Relaxed crystal structures

MgTiN2 (I-42d), relaxed in r2SCAN+rVV10:
{"group": "I-42d", "cell": {"a": 4.691, "c": 9.02}, "sites": [["Mg", "4a", 0, 0, 0], ["Ti", "4b", 0, 0, 0.5], ["N", "8d", 0.282, 0.25, 0.125]]}

Mg2AlVN4 (I-4), relaxed in r2SCAN+rVV10:
{"group": "I-4", "cell": {"a": 4.621, "c": 8.65}, "sites": [["Mg", "2a", 0, 0, 0], ["Mg", "2c", 0, 0.5, 0.25], ["V", "2b", 0, 0, 0.5], ["Al", "2d", 0, 0.5, 0.75], ["N", "8g", 0.2939, 0.2573, 0.1217]]}

Mg2AlAsN4 (I-4), relaxed in r2SCAN+rVV10:
{"group": "I-4", "cell": {"a": 4.647, "c": 8.497}, "sites": [["Mg", "2a", 0, 0, 0], ["Mg", "2c", 0, 0.5, 0.25], ["As", "2b", 0, 0, 0.5], ["Al", "2d", 0, 0.5, 0.75], ["N", "8g", 0.294, 0.2598, 0.123]]}

Mg2AlSbN4 (I-4), relaxed in r2SCAN+rVV10:
{"group": "I-4", "cell": {"a": 4.72, "c": 8.998}, "sites": [["Mg", "2a", 0, 0, 0], ["Mg", "2c", 0, 0.5, 0.25], ["Sb", "2b", 0, 0, 0.5], ["Al", "2d", 0, 0.5, 0.75], ["N", "8g", 0.2761, 0.2412, 0.1298]]}

MgGeN2 (Pca21), relaxed in r2SCAN+rVV10:
{"group": "Pca2_1", "cell": {"a": 5.438, "b": 6.602, "c": 10.397}, "sites": [["Mg", "4a", 0.394, 0.8751, 0], ["Mg", "4a", 0.736, 0.3737, 0.2479], ["Ge", "4a", 0.3885, 0.3746, 0.0007], ["Ge", "4a", 0.738, 0.876, 0.2506], ["N", "4a", 0.4117, 0.8952, 0.1982], ["N", "4a", 0.3759, 0.3555, 0.1797], ["N", "4a", 0.7825, 0.3932, 0.4489], ["N", "4a", 0.7519, 0.8565, 0.4293]]}
